Relaxed surfaces of GeSe (R3m)

Miller indices refer to the conventional cell with roughly a = 3.9 Å, c = 10.0 Å. A slab's termination, or an adsorbate's site, needn't be the most stable one. Unless it was free, the lattice is the bulk crystal's, which may come from another functional.

A (01-12) slab (5 Ge and 5 Se atoms), relaxed in r2SCAN+rVV10 with the first 2 atoms held:
10
Lattice="3.9128 0 0 0 4.1333 0 0 0 25.4613" pbc="T T F"
Se 0 0.352 12.625
Ge 1.956 2.742 12.836
Se 0 0.267 7.142
Ge 1.956 2.719 7.235
Ge 0 0.598 9.738
Se 1.956 2.374 9.814
Ge 0 0.685 15.592
Se 1.956 2.477 15.616
Se 0 0.386 18.229
Ge 1.956 2.858 18.216

A (01-15) slab (9 Ge and 9 Se atoms), relaxed in r2SCAN+rVV10 with the first 6 atoms held:
18
Lattice="3.9128 0 0 1.9564 6.6239 0 0 0 28.6224" pbc="T T F"
Ge 1.956 4.6 12.262
Se 3.913 6.266 12.819
Ge 3.913 1.711 14.033
Se 1.956 3.377 14.59
Ge 3.913 5.445 15.804
Se 3.913 0.488 16.36
Ge 1.956 6.549 7.027
Se 1.956 1.513 7.529
Ge 3.913 3.734 8.642
Se 1.956 5.362 9.321
Ge 1.956 0.86 10.26
Se 3.913 2.525 10.853
Ge 1.956 2.542 17.699
Se 3.913 4.199 18.317
Ge 1.956 6.397 19.321
Se 1.956 1.356 19.938
Ge 3.913 3.683 20.946
Se 1.956 5.224 21.562

A (02-21) slab (18 Ge and 18 Se atoms), relaxed in r2SCAN+rVV10 with the first 16 atoms held:
36
Lattice="7.282 0 0 2.1024 7.5378 0 0 0 28.9495" pbc="T T F"
Ge 3.676 3.037 11.967
Ge 4.727 6.806 11.967
Se 0.964 1.762 12.741
Se 2.015 5.531 12.741
Ge 6.266 0.283 13.639
Ge 7.317 4.052 13.639
Se 4.605 2.778 14.413
Se 5.656 6.547 14.413
Ge 2.625 1.299 15.311
Ge 3.676 5.068 15.311
Se 7.194 0.024 16.085
Se 8.246 3.793 16.085
Ge 6.266 2.314 16.983
Ge 7.317 6.083 16.983
Se 3.553 1.04 17.757
Se 4.605 4.809 17.757
Ge 6.862 0.164 7.201
Se 6.992 6.3 7.724
Se 5.702 2.466 7.761
Ge 3.83 0.922 8.577
Ge 4.563 4.543 8.754
Se 2.173 3.521 9.306
Se 2.97 7.335 9.382
Ge 8.333 5.716 10.111
Ge 7.37 2.09 10.226
Se 4.639 0.735 11.093
Se 5.639 4.512 11.069
Ge 2.565 3.359 18.582
Ge 3.432 7.248 18.678
Se 7.099 2.027 19.397
Se 8.163 5.873 19.436
Ge 5.104 0.669 19.992
Ge 5.451 4.586 20.265
Se 3.318 3.244 21.038
Se 4.334 6.83 21.057
Ge 2.346 5.461 21.664
